Relaxed point defects in BiY3O6 (Ia-3)

Each is one defect in a periodic cell, named by the atoms that it adds and removes. Nearby atoms may have rearranged, and its site needn't be the most stable one. Unless it was free, the lattice is the bulk crystal's, which may come from another functional.

Bi in place of one O atom (Bi9O47Y24, charge -2, atomic moments summing to 0.8 μB), loosely relaxed in r2SCAN:
80
Lattice="0 0 -10.7348 0 10.7348 0 10.7348 0 0" pbc="T T T"
Y 8.096 5.692 -10.688
Y 5.392 2.806 -10.398
Y 10.722 8.031 -10.394
O 4.012 1.142 -10.198
O 1.008 4.017 -9.618
O 4.371 4.785 -9.585
O 9.12 9.44 -9.628
O 7.101 4.109 -9.494
O 1.636 6.73 -9.547
O 4.174 9.047 -9.517
O 9.539 1.613 -9.427
O 6.571 7.005 -9.429
O 6.689 1.009 -9.254
O 1.156 9.522 -9.167
O 9.507 6.499 -9.15
Bi 2.18 1.709 -8.677
Y 5.1 10.63 -8.269
Y 0.35 5.308 -8.013
Y 5.7 5.393 -8.017
Bi 8.068 8.01 -8.02
Bi 2.603 8.083 -8.006
Y 10.288 10.689 -8.048
Bi 7.949 2.631 -7.944
Bi 4.294 2.733 -7.238
O 9.403 4.187 -6.999
O 6.662 9.605 -7.003
O 4.106 6.581 -6.944
O 1.096 0.949 -6.788
O 1.133 6.971 -6.623
O 9.602 9.148 -6.582
O 9.111 1.229 -6.454
O 3.886 9.626 -6.478
O 6.63 3.851 -6.37
O 1.382 4.183 -6.359
O 6.974 6.687 -6.438
Y 10.733 2.679 -5.692
Y 5.356 8.106 -5.715
Y 2.719 5.592 -5.417
Y 2.681 0.371 -5.344
Y 8.116 5.072 -5.334
Y 8.04 10.384 -5.348
Y 0.034 8.061 -5.029
Y 5.532 2.801 -4.656
O 1.571 9.518 -4.297
O 9.201 6.682 -4.204
O 7.04 1.245 -4.139
O 1.128 1.598 -4.062
O 9.657 3.841 -4.111
O 3.806 4.155 -4.07
O 4.283 6.968 -4.12
O 6.496 9.164 -4.084
O 4.196 1.118 -3.838
O 1.313 6.484 -3.805
O 9.452 9.59 -3.744
O 6.735 4.348 -3.615
Bi 2.729 8.041 -2.781
Y 0.34 0.003 -2.697
Y 10.45 5.366 -2.7
Bi 8.066 8.04 -2.674
Y 5.73 0.004 -2.631
Bi 2.707 2.673 -2.602
Bi 8.167 2.677 -2.62
Y 5.025 5.428 -2.629
O 1.294 4.171 -1.68
O 9.499 1.124 -1.573
O 4.131 9.54 -1.639
O 6.643 6.494 -1.503
O 6.58 1.677 -1.295
O 4.248 3.789 -1.321
O 9.611 6.932 -1.278
O 1.101 9.089 -1.33
O 3.726 6.699 -1.222
O 1.534 1.203 -1.143
O 9.196 4.104 -1.112
O 6.938 9.463 -1.112
Y 0.016 2.678 -0.286
Y 5.374 7.998 -0.33
Y 2.658 10.273 -0.096
Y 8.069 0.33 -0.014
Y 2.664 5.117 0

Bi in place of one Y atom (Bi9O48Y23, charge +2), loosely relaxed in r2SCAN:
80
Lattice="0 0 -10.7348 0 10.7348 0 10.7348 0 0" pbc="T T T"
Y 5.355 2.683 -10.424
Y 10.725 8.028 -10.397
O 3.795 1.271 -9.624
O 6.903 4.14 -9.608
O 1.576 6.673 -9.593
O 1.132 3.802 -9.486
O 9.154 9.519 -9.462
O 9.77 1.473 -9.429
O 6.528 6.996 -9.415
O 4.195 9.154 -9.448
O 9.458 6.479 -9.165
O 6.656 1.174 -9.143
O 4.058 4.205 -9.117
O 1.152 9.722 -9.112
Y 5.045 0 -8.05
Bi 2.684 2.683 -8.116
Bi 8.012 2.784 -8.093
Bi 10.368 0.002 -8.047
Y 0.338 5.365 -8.049
Y 5.666 5.368 -8.049
Bi 8.015 7.946 -8.01
Bi 2.681 8.054 -7.98
O 1.166 1.014 -7.009
O 4.056 6.538 -6.99
O 6.657 9.56 -6.963
O 9.456 4.252 -6.935
O 4.2 1.579 -6.651
O 6.531 3.736 -6.686
O 9.773 9.252 -6.676
O 9.155 1.213 -6.636
O 1.127 6.929 -6.616
O 1.576 4.061 -6.497
O 6.898 6.592 -6.487
O 3.797 9.469 -6.482
Y 10.722 2.705 -5.709
Y 5.351 8.052 -5.678
Y 2.686 0.32 -5.351
Y 2.672 5.686 -5.355
Y 8.03 10.391 -5.358
Y 8.053 5.032 -5.341
Y 5.363 2.664 -5.05
Y 0.053 8.047 -4.996
O 6.974 1.261 -4.277
O 3.8 4.092 -4.255
O 9.147 6.654 -4.248
O 1.6 9.469 -4.209
O 1.129 1.577 -4.142
O 9.611 3.782 -4.109
O 4.221 6.937 -4.105
O 6.509 9.151 -4.099
O 4.114 1.122 -3.794
O 6.633 4.217 -3.795
O 1.268 6.494 -3.777
O 9.468 9.602 -3.812
Y 0.338 -0.001 -2.685
Bi 2.695 2.694 -2.71
Bi 8.061 2.682 -2.684
Y 5.04 5.369 -2.685
Y 10.398 5.369 -2.684
Bi 2.697 8.045 -2.658
Bi 8.061 8.05 -2.684
Y 5.707 10.731 -2.684
O 9.469 1.13 -1.555
O 1.267 4.241 -1.59
O 6.632 6.512 -1.57
O 4.112 9.612 -1.568
O 6.505 1.582 -1.273
O 4.222 3.795 -1.267
O 9.608 6.951 -1.258
O 1.597 1.267 -1.158
O 1.135 9.153 -1.229
O 9.151 4.084 -1.123
O 3.795 6.643 -1.12
O 6.973 9.473 -1.084
Y 0.049 2.687 -0.367
Y 5.362 8.07 -0.32
Y 8.03 0.343 -0.011
Y 2.672 5.054 -0.014
Y 8.054 5.703 -0.025
Y 2.684 10.415 -0.014

Bi in place of one Y atom (Bi9O48Y23, charge +1, atomic moments summing to 0.9 μB), loosely relaxed in r2SCAN:
80
Lattice="0 0 -10.7348 0 10.7348 0 10.7348 0 0" pbc="T T T"
Y 5.366 2.684 -10.408
Y -0.001 8.025 -10.411
O 3.778 1.281 -9.608
O 6.943 4.103 -9.593
O 1.579 6.632 -9.603
O 9.145 9.459 -9.626
O 9.619 1.585 -9.47
O 1.143 3.779 -9.47
O 6.495 6.953 -9.459
O 4.234 9.157 -9.469
O 6.635 1.138 -9.153
O 9.456 6.492 -9.152
O 4.091 4.233 -9.142
O 1.261 9.615 -9.137
Y 5.033 0 -8.052
Bi 2.704 2.705 -8.07
Y 0.336 5.368 -8.05
Bi 8.017 8.018 -8.056
Bi 10.396 10.733 -8.053
Bi 8.018 2.714 -8.045
Y 5.696 5.366 -8.047
Bi 2.702 8.031 -8.033
O 1.262 1.121 -6.978
O 4.093 6.506 -6.957
O 9.458 4.244 -6.948
O 6.634 9.597 -6.948
O 4.234 1.579 -6.635
O 6.498 3.782 -6.64
O 1.141 6.953 -6.632
O 9.618 9.144 -6.632
O 9.146 1.274 -6.48
O 1.58 4.101 -6.497
O 6.943 6.633 -6.504
O 3.779 9.457 -6.499
Y -0.001 2.712 -5.691
Y 5.365 8.052 -5.694
Y 2.695 0.326 -5.356
Y 8.051 5.038 -5.359
Y 2.683 5.699 -5.358
Y 8.036 10.389 -5.351
Y 5.366 2.677 -5.031
Y 0.022 8.041 -5.011
O 6.95 1.261 -4.241
O 3.785 4.093 -4.241
O 9.15 6.64 -4.235
O 1.584 9.472 -4.231
O 1.136 1.584 -4.113
O 9.606 3.792 -4.103
O 4.236 6.944 -4.105
O 6.502 9.146 -4.095
O 4.101 1.122 -3.787
O 6.634 4.234 -3.791
O 1.271 6.494 -3.781
O 9.468 9.597 -3.783
Y 0.337 0.001 -2.682
Y 5.705 0 -2.685
Bi 2.692 2.683 -2.693
Bi 8.053 2.684 -2.686
Y 5.035 5.366 -2.687
Y 10.4 5.365 -2.683
Bi 8.055 8.049 -2.681
Bi 2.693 8.051 -2.676
O 9.467 1.135 -1.58
O 1.271 4.237 -1.587
O 6.632 6.497 -1.577
O 4.102 9.608 -1.583
O 6.496 1.586 -1.272
O 4.24 3.792 -1.264
O 9.606 6.942 -1.264
O 1.14 9.148 -1.255
O 1.584 1.263 -1.134
O 9.153 4.095 -1.131
O 3.781 6.642 -1.136
O 6.946 9.472 -1.121
Y 0.021 2.691 -0.355
Y 5.364 8.055 -0.337
Y 8.034 0.343 -0.017
Y 2.683 5.036 -0.012
Y 8.049 5.696 -0.007
Y 2.696 10.408 -0.013
